Relaxed point defects in TiSrCu2O4 (P-1)

Each is one defect in a periodic cell, named by the atoms that it adds and removes. Nearby atoms may have rearranged, and its site needn't be the most stable one. Unless it was free, the lattice is the bulk crystal's, which may come from another functional.

Sr in place of one O atom (Cu16O31Sr9Ti8, charge +3, atomic moments summing to 0.8 μB), loosely relaxed in r2SCAN:
64
Lattice="4.1179 -6.9779 5.2574 4.2109 7.1224 5.3768 -3.7142 0.0644 10.4012" pbc="T T T"
Cu 1.221 2.287 3.246
O -0.152 0.746 3.263
Cu 1.539 -2.881 4.276
O 3.217 -1.984 4.351
O 3.224 4.927 4.529
Sr 1.444 -0.146 4.926
Cu 1.069 2.576 5.698
O -0.806 -0.637 5.956
O 2.759 2.082 6.375
Ti 3.763 -6.148 6.603
O 2.519 -4.637 6.647
Sr 3.936 -2.521 6.695
Sr 4.288 4.547 6.738
Ti 4.103 0.957 6.921
O 2.399 -0.569 7.323
Cu 0.444 -0.825 7.443
O -1.983 0.697 8.45
O 4.037 0.841 8.758
Sr 2.347 2.708 9.007
Sr 2.126 -4.347 9.062
O 3.773 -2.273 9.15
Ti 2.616 -0.743 9.241
O 4.074 4.886 9.155
Ti 2.69 6.237 9.194
Cu -0.375 0.662 9.329
Cu -0.488 -2.05 9.421
Cu 5.563 -2.306 9.531
Cu 5.708 0.767 9.478
O 1.293 -2.045 9.612
O 1.491 4.878 9.631
O 1.37 0.702 9.933
O 7.439 0.709 10.024
O -2.764 -0.413 11.073
O 3.243 -0.444 11.16
O 3.417 -4.85 11.329
O 3.213 2.327 11.362
Cu 5.018 2.371 11.468
Cu -1.013 -0.47 11.644
Cu -1.004 2.239 11.675
Ti 2.14 -6.113 11.779
O 0.904 -4.631 11.798
Sr 2.405 -2.634 11.764
Cu 4.97 -0.469 11.782
Ti 2.007 0.975 11.834
Sr 2.124 4.482 11.984
O 0.742 2.36 12.093
O 0.631 -0.658 12.453
O 6.629 -0.605 12.561
O 2.215 0.71 13.83
O 2.133 -2.376 14.199
Sr 0.63 -4.357 14.261
Ti 1.07 -0.911 14.251
O 1.978 4.823 14.437
Ti 0.734 6.311 14.411
Sr 0.589 2.745 14.501
Cu 3.875 0.595 14.644
Cu 3.829 -2.049 14.727
O 5.635 0.611 15.246
O 1.213 -0.327 16.213
O 1.322 -4.66 16.683
O 1.573 2.357 16.836
Cu 3.017 -0.388 16.919
Cu 3.36 2.301 16.861
O 4.638 -0.547 17.794

Sr in place of one Cu atom (Cu15O32Sr9Ti8, charge +1), loosely relaxed in r2SCAN:
64
Lattice="4.1179 -6.9779 5.2574 4.2109 7.1224 5.3768 -3.7142 0.0644 10.4012" pbc="T T T"
O -0.134 0.743 3.275
Cu 1.503 0.627 4.097
Cu 1.48 -1.999 4.198
O 3.259 -2.064 4.416
O 3.242 4.983 4.446
O 3.248 0.606 4.715
O -0.955 -0.529 5.855
Cu 0.871 2.188 6.416
Cu 0.783 -0.542 6.466
Ti 3.833 -6.056 6.606
Ti 3.818 0.903 6.642
O 2.518 -4.648 6.723
Sr 3.995 -2.561 6.736
Sr 4.099 4.515 6.72
O 2.623 2.389 6.776
O 2.433 -0.607 7.267
O -1.934 0.801 8.508
O 4.057 0.713 8.587
Cu -0.106 0.181 8.702
Sr 2.352 -4.305 9.139
O 3.966 4.9 9.139
O 3.826 -2.223 9.163
Ti 2.628 -0.726 9.24
Sr 2.75 2.732 9.202
Ti 2.66 6.312 9.232
Cu 5.677 0.619 9.435
Cu -0.462 -2.142 9.509
O 1.326 -2.051 9.629
Cu 5.568 -2.014 9.585
O 1.458 4.888 9.67
O 1.346 0.768 9.84
O 7.416 0.692 10.047
Sr -0.802 2.438 10.2
O -2.765 -0.465 11.068
O 3.174 -0.434 11.164
O 3.207 -4.756 11.46
O 3.215 2.274 11.552
Cu 4.995 2.229 11.718
Ti 1.932 -6.095 11.827
O 0.69 -4.62 11.848
Cu -1.075 -0.605 11.763
Cu 4.899 -0.456 11.826
Sr 2.203 -2.529 11.911
Ti 1.877 0.98 11.89
O 0.689 2.413 12.017
Sr 2.267 4.513 12.021
O 0.601 -0.587 12.496
O 6.566 -0.551 12.599
O 2.147 0.816 13.836
Sr 0.138 -4.249 14.204
O 2.064 -2.287 14.365
Sr 0.431 2.781 14.364
O 2.01 4.825 14.445
Ti 0.869 -0.701 14.458
Ti 0.831 6.352 14.493
Cu 3.827 0.784 14.578
Cu 3.812 -1.76 14.65
O 5.554 0.727 15.212
O 1.398 -0.454 16.38
O 1.281 -4.664 16.545
O 1.374 2.306 16.651
Cu 3.169 2.306 16.727
Cu 3.131 -0.413 17.008
O 4.784 -0.482 17.816

Sr in place of one Ti atom (Cu16O32Sr9Ti7, charge -2), loosely relaxed in r2SCAN:
64
Lattice="4.1179 -6.9779 5.2574 4.2109 7.1224 5.3768 -3.7142 0.0644 10.4012" pbc="T T T"
O -0.253 0.613 3.682
Cu 1.439 -2.131 4.28
O 3.237 -2.044 4.348
Cu 1.455 0.594 4.28
O 3.27 4.894 4.503
O 3.24 0.656 4.706
O -0.971 -0.566 5.989
Cu 0.842 2.206 6.322
Sr 3.831 -6.09 6.607
Cu 0.764 -0.534 6.572
Ti 3.824 0.952 6.636
Sr 4.096 -2.461 6.732
O 2.591 2.43 6.729
O 2.439 -4.151 6.753
Sr 4.122 4.478 6.803
O 2.449 -0.575 7.273
O -2.011 0.726 8.457
O 3.988 0.815 8.58
Sr 2.26 -4.314 9.136
Sr 2.319 2.746 9.128
O 3.843 -2.235 9.177
Ti 2.627 -0.743 9.207
Cu -0.345 0.665 9.229
Cu 5.674 0.689 9.265
O 3.904 4.737 9.264
Ti 2.693 6.28 9.326
Cu -0.453 -2.142 9.384
O 1.334 -2.055 9.614
Cu 5.594 -2.048 9.597
O 7.44 0.639 9.636
O 1.393 4.902 9.797
O 1.382 0.653 9.875
O -2.602 -0.739 10.801
O 3.222 -0.477 11.146
Cu -0.866 2.543 11.303
O 3.175 -4.786 11.443
O 3.295 2.187 11.358
Cu -0.956 -0.603 11.526
Cu 5.051 2.455 11.576
Ti 1.891 -6.168 11.806
O 0.698 -4.596 11.814
Cu 4.932 -0.526 11.824
Ti 1.991 0.942 11.836
Sr 2.255 -2.551 11.884
O 0.825 2.43 11.896
Sr 2.405 4.418 11.924
O 0.625 -0.561 12.429
O 6.487 -0.783 12.729
O 2.151 0.87 13.783
Sr 0.437 -4.227 14.222
O 2.032 -2.102 14.224
O 2.05 4.675 14.222
Sr 0.46 2.783 14.281
Ti 0.811 -0.682 14.369
Ti 0.862 6.28 14.403
Cu 3.784 0.716 14.604
Cu 3.74 -2.035 14.806
O 5.51 0.685 15.233
O 1.53 -4.274 16.298
O 1.39 -0.356 16.333
O 1.37 2.354 16.622
Cu 3.168 2.33 16.761
Cu 3.131 -0.418 16.948
O 4.802 -0.585 17.696

Cu in place of one O atom (Cu17O31Sr8Ti8, charge +1), loosely relaxed in r2SCAN:
64
Lattice="4.1179 -6.9779 5.2574 4.2109 7.1224 5.3768 -3.7142 0.0644 10.4012" pbc="T T T"
O -0.259 0.763 3.196
Cu 1.623 0.932 3.447
Cu 1.48 -2.125 4.159
O 3.275 -2.029 4.436
O 3.269 4.96 4.435
Cu 2.495 -0.131 5.2
O -0.959 -0.607 5.859
Cu 1.114 1.922 5.924
Ti 3.695 -6.103 6.543
O 2.504 -4.578 6.612
Sr 4.119 -2.553 6.746
Cu 0.666 -0.587 6.714
O 2.752 2.429 6.748
Sr 4.176 4.541 6.73
Ti 4.03 1.06 6.857
O 2.447 -0.629 7.276
O -2.002 0.768 8.446
O 4.01 0.844 8.703
Sr 2.269 -4.312 9.049
Sr 2.328 2.787 9.101
O 3.948 4.841 9.122
O 3.84 -2.23 9.177
Ti 2.598 -0.761 9.241
Cu -0.358 0.646 9.241
Ti 2.738 6.331 9.22
Cu -0.439 -2.063 9.443
Cu 5.67 0.714 9.435
Cu 5.595 -2.038 9.579
O 1.447 4.994 9.623
O 1.346 -2.064 9.652
O 1.362 0.692 9.894
O 7.408 0.723 9.976
O -2.786 -0.429 11.032
O 3.211 -0.433 11.153
O 3.372 -4.883 11.295
O 3.173 2.304 11.435
Cu 4.969 2.328 11.573
Cu -1.064 -0.463 11.718
Cu -1.082 2.18 11.657
Ti 2.024 -6.091 11.756
O 0.864 -4.546 11.802
Sr 2.493 -2.639 11.832
Cu 4.949 -0.437 11.76
Ti 1.93 0.964 11.814
O 0.678 2.395 12.012
Sr 2.129 4.51 11.956
O 0.64 -0.657 12.425
O 6.6 -0.575 12.525
O 2.141 0.803 13.809
Sr 0.473 -4.265 14.229
O 2.082 -2.28 14.246
Ti 0.996 -0.783 14.274
Sr 0.495 2.762 14.424
O 2.032 4.86 14.38
Ti 0.832 6.363 14.43
Cu 3.818 0.729 14.595
Cu 3.789 -1.94 14.739
O 5.566 0.722 15.194
O 1.302 -0.327 16.296
O 1.284 -4.692 16.562
O 1.54 2.393 16.675
Cu 3.335 2.377 16.739
Cu 3.07 -0.348 16.946
O 4.714 -0.473 17.771

Cu in place of one O atom (Cu17O31Sr8Ti8, charge +3), loosely relaxed in r2SCAN:
64
Lattice="4.1179 -6.9779 5.2574 4.2109 7.1224 5.3768 -3.7142 0.0644 10.4012" pbc="T T T"
Cu 1.576 0.586 3.154
O -0.289 0.765 3.257
Cu 1.441 -1.972 4.158
O 3.208 -1.697 4.505
O 3.257 4.979 4.479
Cu 2.491 -0.058 5.251
O -0.963 -0.618 5.881
Cu 0.975 1.861 5.92
O 2.799 1.742 5.992
Ti 3.606 -6.087 6.555
O 2.459 -4.565 6.626
Sr 4.175 4.621 6.748
Sr 4.079 -2.572 6.796
Cu 0.651 -0.675 6.759
Ti 4.282 0.954 6.892
O 2.412 -0.718 7.353
O -2.026 0.786 8.5
O 4.004 0.879 8.7
Sr 2.354 2.759 9.039
Sr 2.21 -4.324 9.089
O 3.933 4.81 9.133
O 3.833 -2.238 9.224
Ti 2.565 -0.804 9.273
Cu -0.375 0.657 9.272
Ti 2.716 6.324 9.276
Cu -0.46 -2.073 9.474
Cu 5.651 0.709 9.478
Cu 5.583 -2.019 9.632
O 1.441 4.944 9.616
O 1.316 -2.076 9.719
O 1.35 0.709 9.906
O 7.396 0.721 10.007
O -2.774 -0.418 11.057
O 3.2 -0.425 11.191
O 3.325 -4.878 11.34
O 3.134 2.318 11.379
Cu 4.931 2.328 11.564
Cu -1.022 -0.493 11.666
Cu -1.117 2.158 11.685
Ti 1.981 -6.127 11.809
O 0.854 -4.575 11.842
Cu 4.935 -0.426 11.799
Ti 1.921 0.974 11.792
Sr 2.488 -2.649 11.853
Sr 2.108 4.486 11.972
O 0.63 2.36 12.059
O 0.646 -0.682 12.455
O 6.595 -0.554 12.554
O 2.13 0.82 13.85
Sr 0.444 -4.274 14.261
O 2.056 -2.339 14.287
Ti 1.108 -0.786 14.26
Sr 0.5 2.798 14.449
O 2.014 4.841 14.422
Ti 0.846 6.362 14.47
Cu 3.806 0.702 14.616
Cu 3.781 -1.996 14.748
O 5.536 0.685 15.238
O 1.404 -0.372 16.335
O 1.244 -4.706 16.618
Cu 3.321 2.408 16.809
O 1.524 2.485 16.79
Cu 3.155 -0.383 16.966
O 4.77 -0.487 17.801

Cu in place of one O atom (Cu17O31Sr8Ti8, charge -1), loosely relaxed in r2SCAN:
64
Lattice="4.1179 -6.9779 5.2574 4.2109 7.1224 5.3768 -3.7142 0.0644 10.4012" pbc="T T T"
O -0.248 0.707 3.199
Cu 1.288 1.981 3.329
Cu 1.502 -2.057 4.219
O 3.292 -2.148 4.376
O 3.234 4.96 4.476
Cu 2.386 0.37 4.633
O -0.883 -0.55 5.832
Cu 1.085 2.215 5.778
Cu 0.848 -0.518 6.46
Ti 3.709 -6.173 6.568
O 2.523 -4.624 6.669
Sr 4.064 -2.561 6.728
Sr 4.172 4.461 6.747
Ti 3.938 0.929 6.78
O 2.701 2.375 6.78
O 2.474 -0.614 7.306
O -1.986 0.745 8.457
O 4.003 0.806 8.701
Sr 2.306 -4.292 9.096
Sr 2.347 2.74 9.122
O 3.975 4.846 9.148
O 3.839 -2.173 9.163
Ti 2.656 -0.759 9.242
Ti 2.747 6.324 9.224
Cu -0.372 0.658 9.311
Cu 5.667 0.724 9.432
Cu 5.618 -2.753 9.493
Cu -0.428 -2.07 9.492
O 1.355 -2.072 9.676
O 1.477 4.966 9.669
O 1.358 0.686 9.93
O 7.401 0.703 9.98
O -2.808 -0.49 11.064
O 3.215 -0.442 11.199
O 3.321 -4.813 11.406
O 3.21 2.292 11.442
Cu -1.036 2.257 11.616
Cu 4.998 2.262 11.613
Cu -1.066 -0.485 11.705
Ti 2.044 -6.087 11.792
O 0.805 -4.59 11.831
Cu 4.943 -0.472 11.808
Ti 1.926 0.954 11.839
Sr 2.367 -2.584 11.903
O 0.735 2.449 11.983
Sr 2.274 4.525 11.981
O 0.625 -0.631 12.442
O 6.606 -0.64 12.532
O 2.157 0.792 13.816
Sr 0.527 -4.316 14.256
O 2.085 -2.269 14.325
Ti 0.895 -0.757 14.35
Sr 0.563 2.765 14.394
O 2.055 4.837 14.398
Ti 0.769 6.285 14.448
Cu 3.834 0.711 14.605
Cu 3.809 -2.007 14.786
O 5.588 0.719 15.206
O 1.357 -0.417 16.336
O 1.297 -4.75 16.566
O 1.482 2.304 16.662
Cu 3.276 2.305 16.773
Cu 3.11 -0.431 16.964
O 4.753 -0.541 17.779

Cu in place of one O atom (Cu17O31Sr8Ti8, charge +2, atomic moments summing to 0.8 μB), loosely relaxed in r2SCAN:
64
Lattice="4.1179 -6.9779 5.2574 4.2109 7.1224 5.3768 -3.7142 0.0644 10.4012" pbc="T T T"
O -0.268 0.76 3.213
Cu 1.614 0.902 3.352
Cu 1.478 -2.112 4.13
O 3.265 4.963 4.43
O 3.255 -1.894 4.459
Cu 2.416 -0.142 5.207
O -0.954 -0.616 5.873
Cu 1.098 1.898 5.866
Ti 3.678 -6.111 6.541
O 2.497 -4.578 6.599
O 2.756 2.308 6.602
Sr 4.163 4.552 6.716
Sr 4.096 -2.554 6.755
Cu 0.652 -0.595 6.766
Ti 4.104 1.021 6.902
O 2.458 -0.587 7.285
O -2.005 0.774 8.451
O 4.025 0.876 8.734
Sr 2.236 -4.315 9.041
Sr 2.335 2.776 9.054
O 3.947 4.821 9.11
O 3.836 -2.222 9.181
Ti 2.743 6.323 9.229
Ti 2.599 -0.754 9.255
Cu -0.367 0.652 9.254
Cu -0.446 -2.045 9.429
Cu 5.683 0.715 9.46
O 1.338 -2.048 9.641
Cu 5.592 -2.029 9.575
O 1.452 4.977 9.612
O 1.356 0.71 9.899
O 7.423 0.723 9.981
O -2.786 -0.432 11.045
O 3.207 -0.427 11.158
O 3.383 -4.886 11.271
O 3.161 2.312 11.406
Cu 4.96 2.331 11.555
Cu -1.061 -0.468 11.722
Cu -1.086 2.18 11.678
Ti 2.023 -6.104 11.763
O 0.885 -4.548 11.807
Sr 2.489 -2.638 11.816
Cu 4.943 -0.427 11.768
Ti 1.928 0.979 11.804
Sr 2.114 4.499 11.952
O 0.664 2.388 12.051
O 0.638 -0.652 12.441
O 6.596 -0.568 12.532
O 2.157 0.806 13.821
Sr 0.465 -4.259 14.239
O 2.085 -2.306 14.243
Ti 1.062 -0.786 14.266
O 2.025 4.853 14.386
Ti 0.835 6.361 14.428
Sr 0.522 2.768 14.458
Cu 3.83 0.716 14.602
Cu 3.793 -1.954 14.738
O 5.569 0.707 15.209
O 1.304 -0.313 16.29
O 1.28 -4.695 16.585
O 1.56 2.402 16.739
Cu 3.354 2.386 16.757
Cu 3.083 -0.336 16.936
O 4.72 -0.469 17.77

Cu in place of one Sr atom (Cu17O32Sr7Ti8, charge -1), loosely relaxed in r2SCAN:
64
Lattice="4.1179 -6.9779 5.2574 4.2109 7.1224 5.3768 -3.7142 0.0644 10.4012" pbc="T T T"
O -0.134 0.619 3.265
Cu 1.509 0.643 4.08
Cu 1.321 -2.082 4.305
O 3.101 -1.988 4.285
O 3.39 4.863 4.483
O 3.238 0.723 4.713
O -1.01 -0.442 5.825
Cu 0.772 2.284 6.295
O 2.594 -4.801 6.494
Cu 0.697 -0.407 6.468
Ti 3.806 -6.237 6.557
Ti 3.691 0.989 6.646
O 2.508 2.469 6.793
Sr 4.076 4.468 6.85
Cu 4.68 -1.614 7.342
O 2.315 -0.401 7.295
O -1.959 0.721 8.467
O 4.012 0.834 8.606
Sr 2.675 -4.232 8.855
O 3.997 -2.166 8.984
Ti 2.662 -0.693 9.168
Sr 2.225 2.771 9.197
Cu -0.311 -2.102 9.319
Cu -0.33 0.611 9.275
Cu 5.716 0.687 9.316
O 3.784 4.794 9.304
Ti 2.621 6.377 9.276
O 1.48 -2.13 9.501
Cu 5.726 -2.066 9.535
O 1.324 5.062 9.681
O 1.397 0.617 9.909
O 7.465 0.621 9.927
O -2.78 -0.629 11.003
O 3.205 -0.523 11.158
O 3.098 -4.67 11.35
O 3.273 2.246 11.405
Cu -0.935 2.199 11.523
Cu 5.061 2.178 11.503
Cu -1.061 -0.524 11.639
Ti 1.839 -6.011 11.828
Cu 4.948 -0.521 11.765
Sr 1.988 -2.55 11.881
Ti 2.008 0.929 11.868
O 0.817 2.464 11.872
Sr 2.366 4.53 11.884
O 0.585 -4.615 12.146
O 0.572 -0.516 12.466
O 6.6 -0.596 12.574
O 2.187 0.827 13.786
O 1.942 -2.176 14.284
Sr 0.676 2.78 14.311
O 2.163 4.839 14.258
Ti 0.724 -0.733 14.428
Ti 0.898 6.309 14.422
Cu 3.843 0.802 14.567
Sr 0.415 -4.137 14.665
Cu 3.668 -1.938 14.735
O 5.573 0.899 15.162
O 1.353 -0.409 16.348
O 1.415 -4.936 16.706
O 1.315 2.336 16.689
Cu 3.127 -0.417 16.939
Cu 3.083 2.308 17.01
O 4.782 -0.512 17.738

Cu in place of one Ti atom (Cu17O32Sr8Ti7, charge -3), loosely relaxed in r2SCAN:
64
Lattice="4.1179 -6.9779 5.2574 4.2109 7.1224 5.3768 -3.7142 0.0644 10.4012" pbc="T T T"
Cu 0.614 1.275 1.917
O -0.188 0.474 3.408
Cu 1.474 0.576 4.182
Cu 1.395 -2.147 4.333
O 3.197 -2.01 4.344
O 3.295 4.836 4.517
O 3.23 0.699 4.716
O -0.973 -0.486 5.928
Cu 0.742 2.238 6.311
O 2.632 -4.236 6.459
Cu 0.765 -0.488 6.498
Ti 3.753 1.001 6.641
Sr 4.204 -2.456 6.666
O 2.483 2.423 6.772
Sr 4.062 4.637 6.822
O 2.435 -0.626 7.225
O -2.014 0.738 8.456
O 3.88 0.827 8.58
Sr 2.495 -4.411 8.896
O 3.89 -2.204 9.066
Ti 2.593 -0.803 9.158
Cu -0.355 0.639 9.227
Cu 5.562 0.645 9.235
Sr 2.27 2.746 9.17
O 3.854 4.713 9.316
Ti 2.62 6.26 9.274
Cu -0.436 -2.16 9.387
O 1.364 -2.188 9.54
O 7.313 0.503 9.526
Cu 5.625 -2.079 9.571
O 1.37 0.601 9.874
O 1.362 4.915 9.875
O -2.682 -0.574 10.84
O 3.138 -0.588 11.126
O 3.073 -4.721 11.344
Cu -0.741 2.479 11.323
O 3.403 2.12 11.374
Cu 5.184 2.4 11.453
Cu -1.035 -0.469 11.587
Ti 1.813 -6.144 11.805
Cu 4.835 -0.649 11.798
Ti 2.061 0.915 11.833
Sr 1.988 -2.615 11.918
O 0.967 2.471 11.852
Sr 2.538 4.448 11.932
O 0.566 -4.656 12.021
O 0.577 -0.505 12.456
O 6.325 -0.895 12.763
O 2.172 0.853 13.779
O 2.066 4.722 14.235
O 1.988 -2.103 14.304
Sr 0.524 2.8 14.261
Ti 0.783 -0.662 14.388
Sr 0.231 -4.375 14.512
Ti 0.848 6.341 14.463
Cu 3.809 0.751 14.591
Cu 3.706 -2.023 14.859
O 5.537 0.768 15.185
O 1.386 -0.287 16.349
O 1.638 -4.386 16.367
O 1.272 2.438 16.656
Cu 3.141 -0.384 16.949
Cu 3.059 2.357 16.873
O 4.828 -0.573 17.668

Cu in place of one Ti atom (Cu17O32Sr8Ti7, charge -2, atomic moments summing to 1 μB), loosely relaxed in r2SCAN:
64
Lattice="4.1179 -6.9779 5.2574 4.2109 7.1224 5.3768 -3.7142 0.0644 10.4012" pbc="T T T"
O -0.218 0.502 3.342
Cu 1.452 0.584 4.085
Cu 1.403 -2.12 4.345
O 3.199 -2.024 4.393
O 3.305 4.891 4.526
O 3.202 0.707 4.672
O -0.965 -0.487 5.917
Cu 0.763 2.246 6.316
Cu 0.775 -0.474 6.48
O 2.761 -4.509 6.573
Ti 3.743 0.992 6.626
Sr 4.203 -2.489 6.675
Cu 4.246 -5.874 6.754
O 2.502 2.434 6.766
Sr 4.101 4.612 6.824
O 2.443 -0.629 7.213
O -2.012 0.747 8.464
O 3.895 0.825 8.566
Sr 2.49 -4.393 8.998
O 3.905 -2.199 9.065
Ti 2.611 -0.785 9.155
Cu -0.346 0.651 9.238
Cu 5.577 0.68 9.229
Sr 2.308 2.755 9.185
O 3.872 4.721 9.328
Ti 2.613 6.244 9.28
Cu -0.42 -2.116 9.428
O 1.38 -2.167 9.54
O 7.329 0.579 9.549
Cu 5.637 -2.03 9.566
O 1.385 0.615 9.877
O 1.358 4.912 9.896
O -2.756 -0.425 10.968
O 3.167 -0.551 11.123
Cu -0.781 2.408 11.319
O 3.095 -4.73 11.382
O 3.439 2.149 11.438
Cu 5.259 2.18 11.542
Cu -1.043 -0.435 11.604
Ti 1.827 -6.141 11.804
Cu 4.862 -0.623 11.807
Ti 2.072 0.931 11.844
Sr 2.054 -2.58 11.911
O 0.94 2.466 11.854
O 0.593 -4.641 11.954
Sr 2.514 4.465 11.981
O 0.58 -0.524 12.451
O 6.349 -0.931 12.758
O 2.167 0.852 13.785
O 1.979 -2.115 14.308
Sr 0.533 2.822 14.278
O 2.065 4.8 14.334
Sr 0.29 -4.309 14.393
Ti 0.775 -0.658 14.385
Ti 0.834 6.393 14.465
Cu 3.811 0.742 14.586
Cu 3.701 -2.03 14.869
O 5.537 0.751 15.194
O 1.596 -4.445 16.339
O 1.371 -0.306 16.337
O 1.285 2.411 16.642
Cu 3.075 2.343 16.831
Cu 3.131 -0.382 16.947
O 4.812 -0.558 17.705

Ti in place of one O atom (Cu16O31Sr8Ti9, charge +2, atomic moments summing to 1.7 μB), loosely relaxed in r2SCAN:
64
Lattice="4.1179 -6.9779 5.2574 4.2109 7.1224 5.3768 -3.7142 0.0644 10.4012" pbc="T T T"
O -0.266 0.748 3.185
Cu 1.606 0.705 3.645
Cu 1.403 -1.928 4.205
O 3.269 4.97 4.393
O 3.185 -1.795 4.649
Ti 2.862 -0.068 5.652
O -1.025 -0.621 5.834
Cu 1.081 1.903 5.873
O 2.917 1.877 6.408
Ti 3.688 -6.082 6.539
O 2.505 -4.558 6.606
Cu 0.558 -0.764 6.715
Sr 4.05 4.653 6.7
Sr 4.274 -2.629 6.799
Ti 4.642 1.223 7.042
O 2.295 -0.916 7.317
O -2.03 0.784 8.463
O 3.993 0.805 8.747
Sr 2.335 2.721 8.944
Sr 2.261 -4.309 9.056
O 3.901 4.845 9.095
O 3.85 -2.263 9.211
Ti 2.682 6.333 9.206
Ti 2.581 -0.83 9.299
Cu -0.39 0.645 9.267
Cu -0.441 -2.08 9.428
Cu 5.645 0.684 9.518
O 1.389 4.948 9.524
Cu 5.599 -2.037 9.597
O 1.333 -2.093 9.738
O 1.358 0.697 9.845
O 7.399 0.723 9.971
O -2.807 -0.442 11.018
O 3.182 -0.453 11.161
O 3.391 -4.885 11.333
O 3.168 2.318 11.321
Cu 4.968 2.354 11.543
Cu -1.085 2.138 11.601
Cu -1.097 -0.482 11.72
Ti 1.923 1.007 11.74
Ti 2.012 -6.094 11.777
O 0.924 -4.524 11.823
Cu 4.901 -0.409 11.776
Sr 2.525 -2.662 11.914
Sr 2.039 4.48 11.883
O 0.657 2.382 11.992
O 0.638 -0.689 12.332
O 6.545 -0.527 12.521
O 2.14 0.838 13.763
Ti 0.976 -0.686 14.137
Sr 0.366 -4.217 14.232
O 1.971 -2.276 14.344
O 2.047 4.896 14.292
Sr 0.47 2.775 14.408
Ti 0.862 6.378 14.407
Cu 3.818 0.725 14.546
Cu 3.715 -1.971 14.742
O 5.54 0.725 15.194
O 1.283 -0.258 16.35
O 1.28 -4.727 16.507
O 1.666 2.769 16.612
Cu 3.434 2.59 16.663
Cu 3.109 -0.354 16.883
O 4.718 -0.438 17.744

Ti in place of one O atom (Cu16O31Sr8Ti9, charge +4), loosely relaxed in r2SCAN:
64
Lattice="4.1179 -6.9779 5.2574 4.2109 7.1224 5.3768 -3.7142 0.0644 10.4012" pbc="T T T"
O -0.238 0.751 3.194
Cu 1.611 0.625 3.663
Cu 1.423 -1.974 4.2
O 3.251 4.962 4.383
O 3.209 -1.768 4.663
Ti 2.778 -0.212 5.688
O -1.047 -0.651 5.839
Cu 1.125 1.798 5.874
O 3.001 1.696 6.337
Ti 3.673 -6.057 6.536
O 2.51 -4.522 6.608
Sr 4.021 4.72 6.691
Cu 0.494 -0.801 6.778
Sr 4.326 -2.672 6.865
Ti 4.715 1.235 7.066
O 2.25 -0.921 7.321
O -2.028 0.768 8.442
O 4 0.834 8.722
Sr 2.345 2.754 8.955
Sr 2.237 -4.305 9.056
O 3.923 4.847 9.086
O 3.831 -2.24 9.245
Ti 2.697 6.344 9.213
Cu -0.389 0.652 9.253
Cu -0.465 -2.05 9.4
Ti 2.563 -0.814 9.35
Cu 5.632 0.702 9.532
O 1.399 4.957 9.496
Cu 5.585 -2.023 9.629
O 1.309 -2.065 9.737
O 1.355 0.733 9.856
O 7.385 0.739 9.974
O -2.822 -0.42 10.995
O 3.179 -0.438 11.178
O 3.448 -4.934 11.336
O 3.158 2.36 11.324
Cu 4.964 2.418 11.545
Cu -1.088 2.094 11.647
Cu -1.108 -0.504 11.659
Ti 1.94 1.047 11.723
Ti 2.021 -6.101 11.766
O 0.967 -4.508 11.77
Cu 4.905 -0.37 11.784
Sr 2.628 -2.707 11.87
Sr 1.94 4.491 11.872
O 0.639 2.348 12.066
O 0.601 -0.739 12.332
O 6.546 -0.479 12.529
O 2.146 0.793 13.765
Ti 1.038 -0.737 14.063
Sr 0.435 -4.261 14.213
O 2.011 -2.271 14.266
O 2.018 4.9 14.291
Ti 0.828 6.387 14.395
Cu 3.825 0.717 14.534
Sr 0.524 2.775 14.464
Cu 3.736 -1.928 14.707
O 5.541 0.719 15.189
O 1.154 -0.174 16.273
O 1.294 -4.724 16.514
Cu 3.455 2.609 16.673
Cu 3.061 -0.264 16.826
O 1.687 2.832 16.795
O 4.647 -0.398 17.735

Ti in place of one O atom (Cu16O31Sr8Ti9, charge +6), loosely relaxed in r2SCAN:
64
Lattice="4.1179 -6.9779 5.2574 4.2109 7.1224 5.3768 -3.7142 0.0644 10.4012" pbc="T T T"
O -0.263 0.701 3.114
Cu 1.316 -1.764 4.152
O 3.306 4.973 4.406
O 3.057 -1.311 4.471
Cu 0.323 0.443 4.866
Ti 2.604 -0.089 5.81
O -1.007 -0.647 5.943
Cu 1.245 2.18 6.095
O 3.067 1.733 6.21
Ti 3.748 -6.031 6.496
O 2.533 -4.537 6.565
Sr 4.194 4.716 6.694
Sr 4.328 -2.66 6.83
Cu 0.477 -0.89 7.011
Ti 4.838 1.189 7.031
O 2.327 -0.985 7.335
O -2.017 0.79 8.42
O 4.041 0.81 8.654
Sr 2.226 -4.304 9.031
Sr 2.46 2.733 9.026
Ti 2.503 6.253 9.019
O 3.859 4.872 9.086
Cu -0.355 0.669 9.21
O 3.883 -2.258 9.251
Cu -0.407 -2.014 9.332
Ti 2.635 -0.824 9.394
Cu 5.659 0.668 9.501
O 1.318 4.868 9.476
Cu 5.636 -2.059 9.65
O 1.35 -2.062 9.732
O 1.385 0.722 9.831
O 7.408 0.725 9.946
O -2.747 -0.4 10.929
O 3.581 -4.922 11.245
O 3.173 -0.455 11.198
O 3.18 2.301 11.369
Cu -1.008 -0.472 11.535
Cu -1.051 2.197 11.466
Cu 4.984 2.35 11.551
O 1.054 -4.523 11.696
Cu 4.903 -0.385 11.735
Ti 1.894 1.025 11.721
Ti 1.908 -6.198 11.789
Sr 2.004 4.458 11.845
Sr 2.665 -2.723 11.888
O 0.638 2.365 12.039
O 0.622 -0.661 12.38
O 6.549 -0.594 12.415
O 2.159 0.827 13.796
Sr 0.378 -4.279 14.141
Ti 1.106 -0.714 14.114
O 1.925 -2.318 14.31
O 2.072 4.908 14.253
Sr 0.617 2.849 14.419
Ti 0.87 6.388 14.425
Cu 3.851 0.672 14.495
Cu 3.656 -2.066 14.781
O 5.566 0.659 15.153
O 1.175 -0.223 16.279
O 1.307 -4.697 16.42
Cu 3.538 2.543 16.58
Cu 3.094 -0.354 16.76
O 1.776 2.785 16.751
O 4.685 -0.377 17.684
